Relaxed crystal structures

CsGaI4 (P42/nmc), relaxed in rev-vdW-DF2:
{"group": "P4_2/nmc", "origin": 2, "cell": {"a": 8.049, "c": 9.285}, "sites": [["Cs", "2a", 0.75, 0.25, 0.75], ["Ga", "2b", 0.75, 0.25, 0.25], ["I", "8g", 0.25, 0.0175, 0.5963]]}

CsPbI3 (Pm-3m), relaxed in rev-vdW-DF2:
{"group": "Pm-3m", "cell": {"a": 6.287}, "sites": [["Cs", "1b", 0.5, 0.5, 0.5], ["Pb", "1a", 0, 0, 0], ["I", "3d", 0.5, 0, 0]]}

Cs2ZrI6 (Fm-3m), relaxed in rev-vdW-DF2:
{"group": "Fm-3m", "cell": {"a": 11.584}, "sites": [["Cs", "8c", 0.25, 0.25, 0.25], ["Zr", "4a", 0, 0, 0], ["I", "24e", 0.2476, 0, 0]]}

CsScI3 (P63/mmc), relaxed in rev-vdW-DF2:
{"group": "P6_3/mmc", "cell": {"a": 8.307, "c": 6.55}, "sites": [["Cs", "2c", "1/3", "2/3", 0.25], ["Sc", "2a", 0, 0, 0], ["I", "6h", 0.8297, 0.6594, 0.25]]}

CsSrI3 (Cmcm), relaxed in rev-vdW-DF2:
{"group": "Cmcm", "cell": {"a": 4.802, "b": 15.607, "c": 12.409}, "sites": [["Cs", "4c", 0, 0.2514, 0.25], ["Sr", "4a", 0, 0, 0], ["I", "4c", 0, 0.9421, 0.25], ["I", "8f", 0, 0.6393, 0.0464]]}

Cs2AgSr2I5 (P4/mmm), relaxed in rev-vdW-DF2:
{"group": "P4/mmm", "cell": {"a": 6.674, "c": 10.385}, "sites": [["Cs", "1b", 0, 0, 0.5], ["Cs", "1d", 0.5, 0.5, 0.5], ["Sr", "2f", 0, 0.5, 0], ["Ag", "1a", 0, 0, 0], ["I", "1c", 0.5, 0.5, 0], ["I", "4i", 0, 0.5, 0.3022]]}

CsSrI3 (P4/mmm), relaxed in rev-vdW-DF2:
{"group": "P4/mmm", "cell": {"a": 4.751, "c": 10.372}, "sites": [["Cs", "1b", 0, 0, 0.5], ["Sr", "1c", 0.5, 0.5, 0], ["I", "1a", 0, 0, 0], ["I", "2h", 0.5, 0.5, 0.303]]}

CsSr3PtI5 (Pmmm), relaxed in rev-vdW-DF2:
{"group": "Pmmm", "cell": {"a": 4.586, "b": 6.436, "c": 15.098}, "sites": [["Pt", "1a", 0, 0, 0], ["Sr", "1e", 0, 0.5, 0], ["Sr", "2s", 0.5, 0, 0.1426], ["I", "2t", 0.5, 0.5, 0.1553], ["I", "2q", 0, 0, 0.2864], ["Cs", "1d", 0.5, 0, 0.5], ["I", "1g", 0, 0.5, 0.5]]}

CsTl4I5 (P4/mmm), relaxed in rev-vdW-DF2:
{"group": "P4/mmm", "cell": {"a": 4.266, "c": 21.369}, "sites": [["Cs", "1a", 0, 0, 0], ["Tl", "2g", 0, 0, 0.2079], ["Tl", "2g", 0, 0, 0.4026], ["I", "2h", 0.5, 0.5, 0.111], ["I", "2h", 0.5, 0.5, 0.3052], ["I", "1d", 0.5, 0.5, 0.5]]}

CsMgI3 (Pm-3m), relaxed in rev-vdW-DF2:
{"group": "Pm-3m", "cell": {"a": 5.827}, "sites": [["Cs", "1b", 0.5, 0.5, 0.5], ["Mg", "1a", 0, 0, 0], ["I", "3d", 0.5, 0, 0]]}

CsMgI3 (I4/mcm), relaxed in rev-vdW-DF2:
{"group": "I4/mcm", "cell": {"a": 8.118, "c": 11.947}, "sites": [["Cs", "4b", 0, 0.5, 0.25], ["Mg", "4c", 0, 0, 0], ["I", "4a", 0, 0, 0.25], ["I", "8h", 0.2106, 0.7106, 0]]}

Cs2Mg2I5Br (I4/mmm), relaxed in rev-vdW-DF2:
{"group": "I4/mmm", "cell": {"a": 8.268, "c": 11.153}, "sites": [["Cs", "4c", 0, 0.5, 0], ["Mg", "4e", 0, 0, 0.2401], ["Br", "2a", 0, 0, 0], ["I", "2b", 0, 0, 0.5], ["I", "8f", 0.25, 0.25, 0.25]]}

Cs2TiI6 (Fm-3m), relaxed in rev-vdW-DF2:
{"group": "Fm-3m", "cell": {"a": 11.398}, "sites": [["Cs", "8c", 0.25, 0.25, 0.25], ["Ti", "4a", 0, 0, 0], ["I", "24e", 0.2425, 0, 0]]}

Cs2TiI6 (P-3m1), relaxed in rev-vdW-DF2:
{"group": "P-3m1", "cell": {"a": 7.993, "c": 6.626}, "sites": [["Cs", "2d", "1/3", "2/3", 0.756], ["Ti", "1a", 0, 0, 0], ["I", "6i", 0.1631, 0.8369, 0.2402]]}
